Relaxed surfaces of GdCuPb (P63mc)

Miller indices refer to the conventional cell with roughly a = 4.6 Å, c = 7.4 Å. A slab's termination, or an adsorbate's site, needn't be the most stable one. Unless it was free, the lattice is the bulk crystal's, which may come from another functional.

A (10-10) slab (4 Cu, 4 Gd and 4 Pb atoms, net moment 0.2 μB), relaxed in RPBE with the first 6 atoms held:
12
Lattice="4.7048 0 0 0 7.5917 0 0 0 23.5717" pbc="T T F"
Pb 0 2.039 10.424
Cu 0 5.127 10.429
Gd 2.352 3.782 11.788
Gd 2.352 7.578 11.784
Cu 0 1.331 13.143
Pb 0 5.835 13.148
Gd 0 3.924 7.997
Pb 2.352 6.013 8.892
Cu 2.352 1.306 9.196
Cu 2.352 5.102 14.375
Pb 2.352 2.217 14.68
Gd 0 0.128 15.575

A (10-10) slab (4 Cu, 4 Gd and 4 Pb atoms, net moment 0.2 μB), relaxed in RPBE with the first 7 atoms held:
12
Lattice="4.7048 0 0 0 7.5917 0 0 0 23.5717" pbc="T T F"
Gd 0 3.924 6.747
Pb 2.352 6.013 7.642
Cu 2.352 1.306 7.946
Pb 0 2.039 9.174
Cu 0 5.127 9.179
Gd 2.352 3.782 10.538
Gd 2.352 7.578 10.534
Cu 0 1.492 11.833
Pb 0 5.785 11.946
Cu 2.352 5.107 13.139
Pb 2.352 2.258 13.423
Gd 0 0.19 14.269

A (10-10) slab with H added as an adsorbate (8 Cu, 8 Gd, 1 H and 8 Pb atoms, net moment 0.2 μB), relaxed in RPBE with the first 14 atoms held:
25
Lattice="4.7048 7.5917 0 -4.7048 7.5917 0 0 0 23.5717" pbc="T T F"
Gd 0 3.924 6.747
Gd 0 11.515 6.747
Pb -2.352 6.013 7.642
Pb 2.352 6.013 7.642
Cu -2.352 8.897 7.946
Cu 2.352 8.897 7.946
Pb 0 2.039 9.174
Cu 0 5.127 9.179
Pb 0 9.631 9.174
Cu 0 12.719 9.179
Gd -2.352 7.578 10.534
Gd 2.352 7.578 10.534
Gd -2.352 11.374 10.538
Gd 2.352 11.374 10.538
Cu 0.002 1.533 11.853
Pb 0.018 5.741 11.885
Cu -0.003 9.125 11.853
Pb -0.018 13.333 11.885
Cu -2.353 5.221 13.069
Cu 2.352 5.418 13.282
Pb -2.353 9.723 13.439
Pb 2.352 9.989 13.414
Gd 0.296 7.672 14.255
Gd 4.407 7.672 14.255
H 2.353 6.458 14.647

A (10-10) slab with CH3 added as an adsorbate (1 C, 8 Cu, 8 Gd, 3 H and 8 Pb atoms, net moment 0.3 μB), relaxed in RPBE with the first 14 atoms held:
28
Lattice="4.7048 7.5917 0 -4.7048 7.5917 0 0 0 23.5717" pbc="T T F"
Gd 0 3.924 6.747
Gd 0 11.515 6.747
Pb -2.352 6.013 7.642
Pb 2.352 6.013 7.642
Cu -2.352 8.897 7.946
Cu 2.352 8.897 7.946
Pb 0 2.039 9.174
Cu 0 5.127 9.179
Pb 0 9.631 9.174
Cu 0 12.719 9.179
Gd -2.352 7.578 10.534
Gd 2.352 7.578 10.534
Gd -2.352 11.374 10.538
Gd 2.352 11.374 10.538
Cu 0 1.517 11.842
Cu 0 9.092 11.826
Pb 0 5.801 11.966
Pb 0 13.44 11.965
Cu -2.364 5.06 13.106
Cu 2.364 5.06 13.106
Pb -2.354 9.825 13.379
Pb 2.355 9.825 13.378
Gd 0.001 7.831 14.29
Gd 0 0.174 14.494
C -0.02 14.73 16.819
H 3.862 6.434 17.051
H -3.79 6.624 17.116
H -0.138 0.409 17.502

A (10-10) slab with CH3 added as an adsorbate (1 C, 8 Cu, 8 Gd, 3 H and 8 Pb atoms, net moment 14.2 μB), relaxed in RPBE with the first 14 atoms held:
28
Lattice="4.7048 7.5917 0 -4.7048 7.5917 0 0 0 23.5717" pbc="T T F"
Gd 0 3.924 6.747
Gd 0 11.515 6.747
Pb -2.352 6.013 7.642
Pb 2.352 6.013 7.642
Cu -2.352 8.897 7.946
Cu 2.352 8.897 7.946
Pb 0 2.039 9.174
Cu 0 5.127 9.179
Pb 0 9.631 9.174
Cu 0 12.719 9.179
Gd -2.352 7.578 10.534
Gd 2.352 7.578 10.534
Gd -2.352 11.374 10.538
Gd 2.352 11.374 10.538
Cu -0.004 1.47 11.852
Pb -0.027 5.808 11.946
Cu -0.003 9.061 11.858
Pb 0.027 13.401 11.952
Cu 2.352 5.198 13.043
Cu -2.351 4.914 13.152
Pb -2.357 9.987 13.337
Pb 2.347 9.65 13.454
Gd -4.265 7.709 14.375
Gd -0.476 7.684 14.367
H -3.057 5.931 16.008
C -2.441 6.859 15.998
H -1.532 6.524 16.546
H -2.92 7.566 16.718

A (10-10) slab with CH3 added as an adsorbate (1 C, 8 Cu, 8 Gd, 3 H and 8 Pb atoms, net moment 0.2 μB), relaxed in RPBE with the first 14 atoms held:
28
Lattice="4.7048 7.5917 0 -4.7048 7.5917 0 0 0 23.5717" pbc="T T F"
Gd 0 3.924 6.747
Gd 0 11.515 6.747
Pb -2.352 6.013 7.642
Pb 2.352 6.013 7.642
Cu -2.352 8.897 7.946
Cu 2.352 8.897 7.946
Pb 0 2.039 9.174
Cu 0 5.127 9.179
Pb 0 9.631 9.174
Cu 0 12.719 9.179
Gd -2.352 7.578 10.534
Gd 2.352 7.578 10.534
Gd -2.352 11.374 10.538
Gd 2.352 11.374 10.538
Cu -0.006 1.524 11.839
Cu 0.005 9.114 11.84
Pb -0.027 5.743 11.882
Pb 0.026 13.333 11.881
Cu 2.352 5.24 13.077
Cu -2.349 5.618 13.348
Pb 2.352 9.669 13.414
Pb -2.354 9.96 13.391
Gd -4.466 7.669 14.25
Gd -0.247 7.666 14.253
C -2.331 6.172 15.385
H -3.168 5.599 15.832
H -1.44 5.696 15.848
H -2.387 7.194 15.846

A (10-10) slab (8 Cu, 8 Gd and 8 Pb atoms, net moment 0.3 μB), relaxed in RPBE with the first 14 atoms held:
24
Lattice="4.7048 7.5917 0 -4.7048 7.5917 0 0 0 23.5717" pbc="T T F"
Gd 0 3.924 6.747
Gd 0 11.515 6.747
Pb -2.352 6.013 7.642
Pb 2.352 6.013 7.642
Cu -2.352 8.897 7.946
Cu 2.352 8.897 7.946
Pb 0 2.039 9.174
Cu 0 5.127 9.179
Pb 0 9.631 9.174
Cu 0 12.719 9.179
Gd -2.352 7.578 10.534
Gd 2.352 7.578 10.534
Gd -2.352 11.374 10.538
Gd 2.352 11.374 10.538
Cu -0.001 1.494 11.835
Cu 0.001 9.085 11.834
Pb 0.002 5.789 11.935
Pb -0.002 13.38 11.935
Cu -2.353 5.122 13.134
Cu 2.352 5.11 13.142
Pb -2.352 9.841 13.424
Pb 2.352 9.854 13.425
Gd -0.007 0.183 14.268
Gd 0.008 7.774 14.269
